Relaxed structures: Pm-3m SmRh(110) on R-3m TlBiTe2(10-14)

8 cells of SmRh(110) on 3 of TlBiTe2(10-14), with [1-10] along [20-2-1]; the film is strained by −2.0% and −4.2% in the plane and +3.4% along its normal. The learned potential PET-MAD placed the film on the substrate, for up to three pairs of terminations. DFT then relaxed up to 6 Å on each side of the interface, with the rest of the substrate held and the rest of the film rigid, and the same atoms of each slab alone.

The interface (21 Bi, 40 Rh, 40 Sm, 42 Te and 21 Tl atoms), relaxed in r2SCAN+rVV10:
164
Lattice="0 9.3948 0 -13.5945 0 0 0 0 46.08" pbc="T T F"
Tl -9.066 5.733 6.787
Tl -4.535 5.733 6.787
Tl -0.003 5.733 6.787
Te -11.334 8.278 6.804
Te -6.803 8.278 6.804
Te -2.271 8.278 6.804
Te -11.333 3.242 7.009
Te -6.802 3.242 7.009
Te -2.27 3.242 7.009
Bi -9.069 0.942 7.115
Bi -4.537 0.942 7.115
Bi -0.006 0.942 7.115
Te -9.066 1.076 10.065
Te -4.535 1.076 10.065
Te -0.003 1.076 10.065
Bi -11.333 3.339 10.055
Bi -6.801 3.339 10.055
Bi -2.27 3.339 10.055
Tl -11.33 7.952 10.094
Tl -6.798 7.952 10.094
Tl -2.267 7.952 10.094
Te -9.066 5.478 10.204
Te -4.534 5.478 10.204
Te -0.003 5.478 10.204
Te -11.329 3.151 13.302
Te -6.797 3.151 13.302
Te -2.266 3.151 13.302
Tl -9.063 0.652 13.402
Tl -4.532 0.652 13.402
Tl 0 0.652 13.402
Bi -9.063 5.349 13.402
Bi -4.532 5.349 13.402
Bi 0 5.349 13.402
Te -11.329 7.547 13.504
Te -6.797 7.547 13.504
Te -2.266 7.547 13.504
Te -9.063 5.337 16.561
Te -4.532 5.337 16.561
Te 0 5.337 16.561
Tl -11.329 2.838 16.662
Tl -6.797 2.838 16.662
Tl -2.266 2.838 16.662
Bi -11.329 7.535 16.662
Bi -6.797 7.535 16.662
Bi -2.266 7.535 16.662
Te -9.063 0.338 16.763
Te -4.532 0.338 16.763
Te 0 0.338 16.763
Te -11.329 7.523 19.82
Te -6.797 7.523 19.82
Te -2.266 7.523 19.82
Bi -9.063 0.326 19.921
Bi -4.532 0.326 19.921
Bi 0 0.326 19.921
Tl -9.063 5.023 19.921
Tl -4.532 5.023 19.921
Tl 0 5.023 19.921
Te -11.329 2.524 20.022
Te -6.797 2.524 20.022
Te -2.266 2.524 20.022
Bi -6.925 2.753 22.926
Te -4.561 0.27 22.995
Bi -11.508 2.648 23.013
Te -9.084 0.329 23.097
Te -0.062 0.358 23.078
Bi -2.327 2.601 23.061
Te -4.605 4.759 23.237
Te -0.089 4.771 23.154
Te -9.119 4.753 23.31
Tl -11.391 7.314 23.446
Tl -2.358 7.308 23.586
Tl -6.84 7.255 24.143
Tl -5.461 1.925 25.595
Tl -8.912 1.807 25.867
Te -12.124 2.606 26.222
Te -2.544 2.361 26.333
Bi -10.389 5.233 27.012
Bi -3.395 5.229 27.007
Tl -13.58 9.206 27.03
Bi -13.507 5.194 27.065
Te -3.176 8.424 27.145
Te -6.567 4.804 27.225
Te -10.34 8.574 27.188
Te -6.712 9.032 27.402
Sm -4.955 2.533 29.126
Sm -8.428 2.632 29.224
Sm -11.839 2.453 29.311
Sm -1.611 2.484 29.303
Sm -8.435 7.118 29.298
Sm -5.064 7.145 29.357
Sm -11.863 7.195 29.475
Sm -1.663 7.156 29.516
Rh -3.31 0.294 29.679
Rh -10.106 0.366 29.665
Rh -13.542 4.831 29.75
Rh -10.213 4.826 29.704
Rh -3.304 4.812 29.745
Rh -13.571 0.125 29.84
Rh -6.75 0.555 29.845
Rh -6.718 4.911 29.863
Rh -3.339 2.436 31.921
Rh -10.131 2.453 31.933
Sm -11.821 0.11 32.038
Sm -8.444 0.081 31.994
Sm -5.041 0.094 31.99
Rh -13.527 2.45 31.99
Rh -6.752 2.489 32.017
Rh -10.153 7.117 31.979
Rh -6.746 7.116 31.986
Rh -3.342 7.108 32.011
Sm -1.662 0.107 32.057
Sm -5.028 4.748 32.062
Sm -1.641 4.745 32.077
Sm -11.844 4.759 32.067
Sm -8.463 4.78 32.061
Rh -13.539 7.115 32.061
Rh -13.541 0.056 34.563
Rh -10.143 0.056 34.563
Rh -6.744 0.056 34.563
Rh -3.346 0.056 34.563
Sm -11.842 2.405 34.563
Sm -8.444 2.405 34.563
Sm -5.045 2.405 34.563
Sm -1.646 2.405 34.563
Rh -13.541 4.753 34.563
Rh -10.143 4.753 34.563
Rh -6.744 4.753 34.563
Rh -3.346 4.753 34.563
Sm -11.842 7.102 34.563
Sm -8.444 7.102 34.563
Sm -5.045 7.102 34.563
Sm -1.646 7.102 34.563
Sm -11.84 0.054 36.983
Sm -8.441 0.054 36.983
Sm -5.042 0.054 36.983
Sm -1.644 0.054 36.983
Sm -11.84 4.751 36.983
Sm -8.441 4.751 36.983
Sm -5.042 4.751 36.983
Sm -1.644 4.751 36.983
Rh -13.542 2.402 37.067
Rh -10.144 2.402 37.067
Rh -6.745 2.402 37.067
Rh -3.346 2.402 37.067
Rh -13.542 7.099 37.067
Rh -10.144 7.099 37.067
Rh -6.745 7.099 37.067
Rh -3.346 7.099 37.067
Rh -13.54 0.048 39.207
Rh -10.141 0.048 39.207
Rh -6.742 0.048 39.207
Rh -3.344 0.048 39.207
Rh -13.54 4.746 39.207
Rh -10.141 4.746 39.207
Rh -6.742 4.746 39.207
Rh -3.344 4.746 39.207
Sm -11.841 2.404 39.499
Sm -8.443 2.404 39.499
Sm -5.044 2.404 39.499
Sm -1.645 2.404 39.499
Sm -11.841 7.101 39.499
Sm -8.443 7.101 39.499
Sm -5.044 7.101 39.499
Sm -1.645 7.101 39.499

The strained slab of Pm-3m SmRh(110) alone (40 Rh and 40 Sm atoms), relaxed in r2SCAN+rVV10:
80
Lattice="0 9.3948 0 -13.5945 0 0 0 0 23.04" pbc="T T F"
Sm -11.907 2.479 6.333
Sm -8.509 2.479 6.333
Sm -5.11 2.479 6.333
Sm -1.711 2.479 6.333
Sm -11.907 7.176 6.333
Sm -8.509 7.176 6.333
Sm -5.11 7.176 6.333
Sm -1.711 7.176 6.333
Rh -10.208 0.13 6.723
Rh -6.809 0.13 6.723
Rh -3.411 0.13 6.723
Rh -0.012 0.13 6.723
Rh -10.208 4.827 6.723
Rh -6.809 4.827 6.723
Rh -3.411 4.827 6.723
Rh -0.012 4.827 6.723
Rh -10.208 2.479 8.877
Rh -6.809 2.479 8.877
Rh -3.411 2.479 8.877
Rh -0.012 2.479 8.877
Rh -10.208 7.177 8.877
Rh -6.809 7.177 8.877
Rh -3.411 7.177 8.877
Rh -0.012 7.177 8.877
Sm -11.907 0.131 8.988
Sm -8.508 0.131 8.988
Sm -5.11 0.131 8.988
Sm -1.711 0.131 8.988
Sm -11.907 4.828 8.988
Sm -8.508 4.828 8.988
Sm -5.11 4.828 8.988
Sm -1.711 4.828 8.988
Rh -10.208 0.132 11.519
Rh -6.809 0.132 11.519
Rh -3.41 0.132 11.519
Rh -0.012 0.132 11.519
Sm -11.907 2.48 11.519
Sm -8.508 2.48 11.519
Sm -5.11 2.48 11.519
Sm -1.711 2.48 11.519
Rh -10.208 4.829 11.519
Rh -6.809 4.829 11.519
Rh -3.41 4.829 11.519
Rh -0.012 4.829 11.519
Sm -11.907 7.178 11.519
Sm -8.508 7.178 11.519
Sm -5.11 7.178 11.519
Sm -1.711 7.178 11.519
Sm -11.904 0.129 13.939
Sm -8.506 0.129 13.939
Sm -5.107 0.129 13.939
Sm -1.708 0.129 13.939
Sm -11.904 4.827 13.939
Sm -8.506 4.827 13.939
Sm -5.107 4.827 13.939
Sm -1.708 4.827 13.939
Rh -10.208 2.477 14.024
Rh -6.81 2.477 14.024
Rh -3.411 2.477 14.024
Rh -0.012 2.477 14.024
Rh -10.208 7.174 14.024
Rh -6.81 7.174 14.024
Rh -3.411 7.174 14.024
Rh -0.012 7.174 14.024
Rh -10.206 0.124 16.163
Rh -6.807 0.124 16.163
Rh -3.408 0.124 16.163
Rh -0.01 0.124 16.163
Rh -10.206 4.821 16.163
Rh -6.807 4.821 16.163
Rh -3.408 4.821 16.163
Rh -0.01 4.821 16.163
Sm -11.906 2.479 16.456
Sm -8.507 2.479 16.456
Sm -5.109 2.479 16.456
Sm -1.71 2.479 16.456
Sm -11.906 7.176 16.456
Sm -8.507 7.176 16.456
Sm -5.109 7.176 16.456
Sm -1.71 7.176 16.456
